Relaxed structures: P63/mmc Ho(0001) on P-1 CaGe2O5(10-1)

10 cells of Ho(0001) on 3 of CaGe2O5(10-1), with [1-210] along [111]; the film is strained by +4.6% and +0.1% in the plane and −1.5% along its normal. The learned potential PET-MAD placed the film on the substrate, for up to three pairs of terminations. DFT then relaxed up to 6 Å on each side of the interface, with the rest of the substrate held and the rest of the film rigid, and the same atoms of each slab alone.

The interface (Ca24Ge48Ho50O120), relaxed in r2SCAN+rVV10:
242
Lattice="2.1756 7.0681 0 -14.4015 7.0681 0 0 0 44.8" pbc="T T F"
O -13.623 9.043 6.928
O -8.098 9.043 6.928
O -2.572 9.043 6.928
O -11.185 7.806 7.132
O -5.659 7.806 7.132
O -0.134 7.806 7.132
Ca -5.684 3.921 7.449
Ca -0.159 3.921 7.449
Ca -9.035 10.989 7.449
Ge -3.266 1.95 7.91
Ge -12.142 9.018 7.91
Ge -6.617 9.018 7.91
Ca -0.4 0.457 8.147
Ca -9.276 7.525 8.147
Ca -3.75 7.525 8.147
O -3.791 3.626 8.527
O -12.667 10.694 8.527
O -7.141 10.694 8.527
O -1.372 2.581 8.7
O -10.248 9.649 8.7
O -4.723 9.649 8.7
O -10.658 5.723 9.065
O -5.133 5.723 9.065
O 0.393 5.723 9.065
O -7.96 5.636 9.168
O -2.434 5.636 9.168
O -11.31 12.704 9.168
O -12.57 8.162 9.505
O -7.044 8.162 9.505
O -1.518 8.162 9.505
Ge -12.087 6.472 9.787
Ge -6.561 6.472 9.787
Ge -1.036 6.472 9.787
Ge -9.347 4.631 10.068
Ge -3.822 4.631 10.068
Ge -12.697 11.699 10.068
Ge -1.174 2.732 10.423
Ge -10.05 9.8 10.423
Ge -4.524 9.8 10.423
O -5.247 3.61 10.877
O 0.278 3.61 10.877
O -8.597 10.678 10.877
O -0.852 1.099 10.987
O -9.728 8.167 10.987
O -4.202 8.167 10.987
O -2.585 3.535 11.075
O -11.461 10.602 11.075
O -5.935 10.602 11.075
O -11.92 6.535 11.527
O -6.394 6.535 11.527
O -0.869 6.535 11.527
O -9.323 5.671 11.558
O -3.797 5.671 11.558
O 1.729 5.671 11.558
Ca -12.991 8.855 11.896
Ca -7.466 8.855 11.896
Ca -1.94 8.855 11.896
Ge -10.283 6.966 12.408
Ge -4.757 6.966 12.408
Ge 0.769 6.966 12.408
Ca -7.563 5.08 12.911
Ca -2.037 5.08 12.911
Ca -10.913 12.148 12.911
O -2.34 1.227 13.227
O -11.216 8.295 13.227
O -5.69 8.295 13.227
O -14.145 7.329 13.297
O -8.619 7.329 13.297
O -3.094 7.329 13.297
O -3.534 3.397 13.741
O -12.41 10.466 13.741
O -6.884 10.466 13.741
O -6.378 3.24 13.882
O -0.852 3.24 13.882
O -10.871 5.789 13.869
O -5.345 5.789 13.869
O 0.18 5.789 13.869
O -9.728 10.308 13.882
Ge -4.971 4.145 14.4
Ge 0.554 4.145 14.4
Ge -8.321 11.213 14.4
Ge -2.289 2.271 14.721
Ge -11.165 9.339 14.721
Ge -5.639 9.339 14.721
Ge -14.008 7.465 15.041
Ge -8.483 7.465 15.041
Ge -2.957 7.465 15.041
O -8.108 5.821 15.573
O -2.583 5.821 15.573
O -12.602 8.37 15.56
O -7.076 8.37 15.56
O -1.55 8.37 15.56
O -11.459 12.889 15.573
O -1.044 1.145 15.701
O -9.92 8.213 15.701
O -4.394 8.213 15.701
O -4.835 4.282 16.145
O 0.691 4.282 16.145
O -8.185 11.35 16.145
O -2.238 3.316 16.215
O -11.114 10.384 16.215
O -5.588 10.384 16.215
Ca -11.417 6.531 16.531
Ca -5.891 6.531 16.531
Ca -0.365 6.531 16.531
Ge -8.697 4.644 17.034
Ge -3.171 4.644 17.034
Ge -12.047 11.712 17.034
Ca -0.452 2.757 17.537
Ca -9.328 9.825 17.537
Ca -3.802 9.825 17.537
O -7.034 5.007 17.922
O -1.508 5.007 17.922
O -9.63 5.973 17.852
O -4.105 5.973 17.852
O 1.421 5.973 17.852
O -10.384 12.075 17.922
O -1.948 1.075 18.366
O -10.824 8.143 18.366
O -5.298 8.143 18.366
O -3.76 3.467 18.494
O -13.668 7.986 18.507
O -8.142 7.986 18.507
O -2.617 7.986 18.507
O -12.636 10.535 18.494
O -7.11 10.535 18.494
Ge -3.386 1.823 19.026
Ge -12.261 8.891 19.026
Ge -6.736 8.891 19.026
Ge -9.579 7.017 19.346
Ge -4.053 7.017 19.346
Ge 1.472 7.017 19.346
Ge -1.385 5.13 19.667
Ge -6.908 5.161 19.671
Ge -10.254 12.203 19.665
O -11.027 6.07 20.134
O -5.498 6.071 20.149
O -0.978 3.508 20.229
O 0.013 6.069 20.167
O -6.516 3.543 20.272
O -2.824 5.872 20.329
O -9.849 10.591 20.268
O -11.696 12.939 20.328
O -8.356 5.884 20.36
O -0.62 1.015 20.806
O -3.27 1.962 20.766
O -3.955 8.09 20.811
O -12.132 9.035 20.772
O -6.575 9.005 20.783
O -9.526 8.072 20.861
Ca -4.39 4.268 21.315
Ca 1.14 4.302 21.276
Ca -7.784 11.415 21.348
Ge -4.907 9.374 21.639
Ge -1.619 2.268 21.655
Ge -10.507 9.371 21.681
Ca -13.243 7.468 22.066
Ca -7.714 7.539 22.138
Ca -2.161 7.471 22.101
O -2.502 3.637 22.449
O -5.944 10.649 22.52
O -11.421 10.715 22.505
O 0.057 2.677 22.599
O -8.838 9.744 22.668
O -3.37 9.746 22.742
O -6.421 5.715 22.818
O -9.692 12.721 22.78
O -3.713 5.815 22.983
O 1.798 5.883 23.044
O -2.137 1.119 23.053
O -0.93 5.705 23.078
O -11.03 8.239 23.178
O -5.204 8.192 23.24
O -9.095 5.999 23.324
Ge -7.653 4.75 23.788
Ge -2.369 4.817 23.803
Ge -11.202 11.961 23.804
Ge -5.145 6.434 23.936
Ge -10.763 6.567 23.869
Ge 0.384 6.65 23.962
Ge 0.245 2.48 24.294
Ge -3.788 9.136 24.388
Ge -8.805 9.733 24.398
O -13.608 7.91 24.725
O -2.97 7.652 24.976
O -8.046 8.238 24.987
O -12.838 10.459 25.028
O -7.912 11.049 25.237
O -4.9 3.275 25.293
O -10.129 9.904 25.54
O -0.929 2.734 25.593
O -5.051 9.208 25.739
Ho -11.735 8.573 25.854
Ho -8.652 6.308 26.02
Ho -2.949 3.342 26.279
Ho -1.595 6.896 26.465
Ho -9.835 11.911 26.452
Ho -0.506 0.644 26.654
Ho -4.764 7.121 26.737
Ho -7.078 9.488 26.665
Ho 0.587 4.116 26.855
Ho -6.223 3.763 26.965
Ho -10.63 6.537 29.203
Ho -2.287 1.605 29.312
Ho -7.058 7.193 29.257
Ho -13.093 9.22 29.338
Ho -1.189 5.128 29.381
Ho -9.59 10.021 29.421
Ho -12 12.799 29.372
Ho -4.468 4.633 29.477
Ho -3.549 8.214 29.511
Ho -6.109 10.913 29.507
Ho -0.227 0.853 32.111
Ho -2.672 3.68 32.111
Ho 0.861 4.387 32.111
Ho -8.65 5.801 32.111
Ho -5.117 6.507 32.111
Ho -1.584 7.214 32.111
Ho -11.095 8.628 32.111
Ho -7.562 9.335 32.111
Ho -4.029 10.041 32.111
Ho -10.007 12.162 32.111
Ho -2.213 1.601 34.94
Ho -4.658 4.428 34.94
Ho -1.125 5.135 34.94
Ho -10.636 6.548 34.94
Ho -7.103 7.255 34.94
Ho -3.57 7.962 34.94
Ho -13.081 9.376 34.94
Ho -9.548 10.082 34.94
Ho -6.015 10.789 34.94
Ho -11.993 12.909 34.94
Ho -0.227 0.835 37.65
Ho -2.672 3.663 37.65
Ho 0.861 4.369 37.65
Ho -8.65 5.783 37.65
Ho -5.117 6.49 37.65
Ho -1.584 7.197 37.65
Ho -11.096 8.61 37.65
Ho -7.563 9.317 37.65
Ho -4.03 10.024 37.65
Ho -10.008 12.144 37.65

The strained slab of P63/mmc Ho(0001) alone (Ho50), relaxed in r2SCAN+rVV10:
50
Lattice="2.1756 7.0681 0 -14.4015 7.0681 0 0 0 25.6" pbc="T T F"
Ho -0.194 0.954 7.387
Ho -6.172 3.074 7.385
Ho -2.639 3.78 7.385
Ho 0.894 4.487 7.385
Ho -8.617 5.901 7.388
Ho -5.085 6.608 7.387
Ho -1.552 7.316 7.387
Ho -11.063 8.728 7.386
Ho -7.529 9.434 7.386
Ho -9.975 12.262 7.386
Ho -2.208 1.728 10.054
Ho -4.653 4.554 10.053
Ho -1.12 5.261 10.053
Ho -10.631 6.675 10.053
Ho -7.098 7.382 10.054
Ho -3.565 8.089 10.054
Ho -13.076 9.503 10.054
Ho -9.543 10.209 10.053
Ho -6.01 10.916 10.053
Ho -11.988 13.036 10.053
Ho -0.207 0.968 12.81
Ho -6.185 3.088 12.81
Ho -2.652 3.795 12.81
Ho 0.881 4.502 12.81
Ho -8.63 5.916 12.81
Ho -5.098 6.622 12.81
Ho -1.565 7.329 12.81
Ho -11.076 8.743 12.81
Ho -7.543 9.45 12.81
Ho -9.988 12.277 12.81
Ho -2.193 1.716 15.639
Ho -4.638 4.543 15.639
Ho -1.106 5.25 15.639
Ho -10.617 6.663 15.639
Ho -7.084 7.37 15.639
Ho -3.551 8.077 15.639
Ho -13.062 9.491 15.639
Ho -9.529 10.197 15.639
Ho -5.996 10.904 15.639
Ho -11.974 13.025 15.639
Ho -0.208 0.95 18.349
Ho -6.186 3.071 18.349
Ho -2.653 3.778 18.349
Ho 0.88 4.484 18.349
Ho -8.631 5.898 18.349
Ho -5.098 6.605 18.349
Ho -1.565 7.312 18.349
Ho -11.076 8.725 18.349
Ho -7.543 9.432 18.349
Ho -9.988 12.259 18.349

The interface (Ca24Ge48Ho50O120), relaxed in r2SCAN+rVV10:
242
Lattice="2.1756 7.0681 0 -14.4015 7.0681 0 0 0 44.8" pbc="T T F"
O -10.282 5.581 6.645
O -4.756 5.581 6.645
O 0.77 5.581 6.645
O -7.644 5.85 6.762
O -2.118 5.849 6.762
O -11.491 8.195 6.807
O -5.965 8.195 6.807
O -0.44 8.195 6.807
O -10.994 12.918 6.762
Ge -11.631 6.488 7.288
Ge -6.106 6.488 7.288
Ge -0.58 6.488 7.288
O -5.486 3.049 7.495
O 0.04 3.049 7.495
O -8.836 10.117 7.495
Ge -1.435 2.234 7.615
Ge -8.945 5.036 7.641
Ge -3.419 5.036 7.641
Ge -10.311 9.302 7.615
Ge -4.785 9.302 7.615
Ge -12.295 12.104 7.641
O -2.722 3.445 8.172
O -11.598 10.513 8.172
O -6.072 10.513 8.172
O -0.805 1.014 8.77
O -9.681 8.082 8.77
O -4.155 8.082 8.77
O -11.851 6.501 9.056
O -6.326 6.501 9.056
O -0.8 6.501 9.056
O -9.37 5.49 9.291
O -3.844 5.49 9.291
O 1.682 5.49 9.291
Ca -13.148 8.994 9.308
Ca -7.622 8.994 9.308
Ca -2.096 8.994 9.308
Ge -10.313 6.972 10.063
Ge -4.787 6.972 10.063
Ge 0.738 6.972 10.063
Ca -7.537 5.141 10.583
Ca -2.011 5.141 10.583
Ca -10.887 12.209 10.583
O -2.435 1.228 10.833
O -11.311 8.296 10.833
O -5.785 8.296 10.833
O -14.143 7.312 10.903
O -8.617 7.312 10.903
O -3.092 7.312 10.903
O -3.528 3.438 11.306
O -12.404 10.506 11.306
O -6.878 10.506 11.306
O -6.37 3.247 11.438
O -0.845 3.247 11.438
O -9.72 10.315 11.438
O -10.886 5.8 11.505
O -5.361 5.8 11.505
O 0.165 5.8 11.505
Ge -4.971 4.145 11.987
Ge 0.554 4.145 11.987
Ge -8.321 11.213 11.987
Ge -2.289 2.271 12.308
Ge -11.165 9.339 12.308
Ge -5.639 9.339 12.308
Ge -14.008 7.465 12.629
Ge -8.483 7.465 12.629
Ge -2.957 7.465 12.629
O -12.602 8.37 13.147
O -7.076 8.37 13.147
O -1.55 8.37 13.147
O -8.108 5.821 13.16
O -2.583 5.821 13.16
O -11.459 12.889 13.16
O -1.044 1.145 13.288
O -9.92 8.213 13.288
O -4.394 8.213 13.288
O -4.835 4.282 13.732
O 0.691 4.282 13.732
O -8.185 11.35 13.732
O -2.238 3.316 13.802
O -11.114 10.384 13.802
O -5.588 10.384 13.802
Ca -11.417 6.531 14.118
Ca -5.891 6.531 14.118
Ca -0.365 6.531 14.118
Ge -8.697 4.644 14.62
Ge -3.171 4.644 14.62
Ge -12.047 11.712 14.62
Ca -0.452 2.757 15.123
Ca -9.328 9.825 15.123
Ca -3.802 9.825 15.123
O -9.63 5.973 15.439
O -4.105 5.973 15.439
O 1.421 5.973 15.439
O -7.034 5.007 15.509
O -1.508 5.007 15.509
O -10.384 12.075 15.509
O -1.948 1.075 15.953
O -10.824 8.143 15.953
O -5.298 8.143 15.953
O -3.76 3.467 16.081
O -13.668 7.986 16.095
O -8.142 7.986 16.095
O -2.617 7.986 16.095
O -12.636 10.535 16.081
O -7.11 10.535 16.081
Ge -3.386 1.823 16.613
Ge -12.261 8.891 16.613
Ge -6.736 8.891 16.613
Ge -9.579 7.017 16.933
Ge -4.053 7.017 16.933
Ge 1.472 7.017 16.933
Ge -6.897 5.143 17.254
Ge -1.371 5.143 17.254
Ge -10.247 12.211 17.254
O -6.523 3.499 17.785
O -0.997 3.499 17.785
O -11.016 6.048 17.772
O -5.49 6.048 17.772
O 0.035 6.048 17.772
O -9.873 10.567 17.785
O -8.334 5.891 17.913
O -2.809 5.891 17.913
O -11.685 12.959 17.913
O -0.652 0.994 18.427
O -3.249 1.96 18.357
O -9.528 8.062 18.427
O -4.002 8.062 18.427
O -12.125 9.028 18.357
O -6.599 9.028 18.357
Ca -4.305 4.209 18.743
Ca 1.221 4.209 18.743
Ca -7.655 11.277 18.743
Ge -1.603 2.335 19.239
Ge -10.477 9.377 19.243
Ge -4.963 9.353 19.244
Ca -7.723 7.434 19.715
Ca -13.277 7.481 19.798
Ca -2.218 7.466 19.752
O -5.451 2.695 20.088
O 0.025 2.787 20.074
O -2.555 3.668 20.131
O -8.828 9.786 20.08
O -5.922 10.653 20.1
O -11.44 10.679 20.163
O -2.203 1.147 20.634
O -9.245 5.771 20.634
O -11.041 8.143 20.619
O -5.537 8.136 20.583
O -3.705 5.877 20.712
O -6.587 5.569 20.755
O -12.593 12.9 20.762
O -0.997 5.66 20.901
O -9.886 12.643 20.873
Ge -10.667 6.569 21.258
Ge -5.227 6.571 21.299
Ge 0.387 6.685 21.385
Ge -8.033 4.597 21.597
Ge -2.494 4.72 21.634
Ge -11.381 11.722 21.66
Ge 0.214 2.682 21.802
Ge -5.31 2.857 21.803
Ge -8.638 9.729 21.801
O -8.216 8.052 22.093
O -13.574 8.183 22.1
O -7.422 10.821 22.424
O -6.812 3.441 22.544
O -4.01 3.852 22.477
O -12.909 10.822 22.514
O -1.234 3.288 22.612
O -2.799 8.413 22.57
O -10.104 10.227 22.646
O -5.351 6.694 22.996
O -10.493 6.832 23.025
O 0.36 7 23.092
O -8.038 5.575 23.218
O -2.225 5.577 23.236
O -11.035 12.532 23.259
Ca -2.894 1.875 23.44
Ca -11.84 8.796 23.457
Ge -8.688 7.198 23.676
Ca -0.093 4.98 23.797
Ca -8.94 11.812 23.926
Ca -4.66 8.456 23.986
Ca -5.994 4.957 24.109
Ge -11.349 13.529 24.813
Ge -2.986 5.894 24.904
O -4.416 10.222 25.533
O -11.836 9.627 25.817
O -2.979 2.214 25.938
O -8.349 10.683 25.915
O 0.006 4.99 26.041
O -5.993 7.771 25.98
Ho -0.522 7.188 26.607
Ho -6.338 9.905 26.561
Ho -9.869 9.28 26.71
Ho -4.9 3.094 26.781
Ho -1.611 3.77 26.811
Ho -12.438 11.56 26.758
Ho -13.165 8.159 26.86
Ho -7.484 6.631 27.034
Ho -4.218 6.766 27.055
Ho -10.991 5.393 27.207
Ho 0.41 3.197 29.738
Ho -5.622 5.239 29.68
Ho -2.053 5.989 29.723
Ho 1.5 6.782 29.703
Ho -8.047 8.332 29.727
Ho -10.512 11.086 29.742
Ho -3.146 2.458 29.825
Ho -9.063 4.622 29.79
Ho -11.475 7.54 29.789
Ho -4.56 8.828 29.796
Ho -5.125 3.298 32.48
Ho -1.592 4.005 32.48
Ho -7.571 6.125 32.48
Ho -4.038 6.832 32.48
Ho -0.505 7.539 32.48
Ho -13.549 8.246 32.48
Ho -10.016 8.953 32.48
Ho -6.483 9.659 32.48
Ho -12.461 11.78 32.48
Ho -8.928 12.486 32.48
Ho -3.139 2.55 35.308
Ho 0.394 3.257 35.308
Ho -9.117 4.671 35.308
Ho -5.584 5.378 35.308
Ho -2.051 6.084 35.308
Ho 1.481 6.791 35.308
Ho -11.563 7.498 35.308
Ho -8.03 8.205 35.308
Ho -4.497 8.912 35.308
Ho -10.475 11.032 35.308
Ho -5.125 3.316 38.018
Ho -1.592 4.022 38.018
Ho -7.57 6.143 38.018
Ho -4.037 6.85 38.018
Ho -0.504 7.556 38.018
Ho -13.548 8.263 38.018
Ho -10.015 8.97 38.018
Ho -6.482 9.677 38.018
Ho -12.461 11.797 38.018
Ho -8.928 12.504 38.018
